Relaxed structures from a DFT study of the aqueous cleavage of the Si-C bond of Si(OH)3-C≡CH (a cluster model of a low-k film, as made or after a plasma) by OH⁻; 3 further explicit waters

They can include metastable forms and fragments. Learned potentials proposed many of the starting structures.

The reactants' complex (2 C, 11 H, 7 O and 1 Si atoms, charge -1, singlet), relaxed in B3LYP-D4 in a continuum of water:
21
pbc="F F F"
C -1.77 -1.973 -1.917
C -0.854 -1.486 -1.273
Si 0.519 -0.723 -0.287
O 1.078 -1.883 0.746
O 1.794 -0.522 -1.318
O -0.002 0.606 0.409
O -0.014 2.828 -0.955
O -0.994 0.552 2.813
O 1.488 1.69 -2.919
O -0.372 -2.082 3.064
H -2.579 -2.403 -2.485
H 0.555 -2.023 1.574
H 1.718 0.235 -1.95
H 0.487 3.484 -0.446
H -0.015 1.989 -0.386
H -0.43 1.108 3.372
H -0.596 0.614 1.882
H 0.909 1.52 -3.677
H 0.927 2.198 -2.274
H -1.187 -2.595 2.958
H -0.662 -1.132 3.071

The products' complex (2 C, 11 H, 7 O and 1 Si atoms, charge -1, singlet), relaxed in B3LYP-D4 in a continuum of water:
21
pbc="F F F"
C 1.616 -2.222 1.87
C 1.496 -1.079 1.485
Si 0.055 1.325 -1.349
O 1.442 1.255 -2.267
O -0.75 -0.042 -1.335
O -0.789 2.612 -1.982
O 0.545 1.853 0.138
O -1.289 1.433 2.134
O 0.717 -2.243 -1.611
O -1.803 -0.925 0.883
H 1.728 -3.237 2.217
H 1.944 0.429 -2.209
H 0.157 -1.415 -1.525
H -1.263 2.445 -2.809
H 1.37 -0.065 1.135
H -0.118 1.783 0.868
H -2.075 1.997 2.074
H 1.124 -2.333 -0.736
H -1.139 -1.53 1.247
H -1.569 0.556 1.759
H -1.398 -0.599 0.012

An intermediate (2 C, 11 H, 7 O and 1 Si atoms, charge -1, singlet), relaxed in B3LYP-D4 in a continuum of water:
21
pbc="F F F"
C 1.566 2.929 2.028
C 1.061 2.254 1.14
Si 0.242 1.132 -0.225
O 1.334 -0.133 0.109
O 0.637 2.303 -1.385
O -1.268 1.215 0.57
O -0.491 0.062 -1.432
O -0.412 -2.54 -2.041
O 0.26 -2.625 0.675
O -2.136 -1.314 1.447
H 2.011 3.526 2.808
H 2.004 0.116 0.761
H 0.396 2.028 -2.282
H -1.259 1.796 1.345
H -1.368 0.359 -1.71
H -0.403 -1.561 -1.849
H 0.343 -2.691 -2.629
H 0.017 -2.84 -0.252
H 0.706 -1.753 0.566
H -1.897 -0.413 1.139
H -1.343 -1.849 1.219
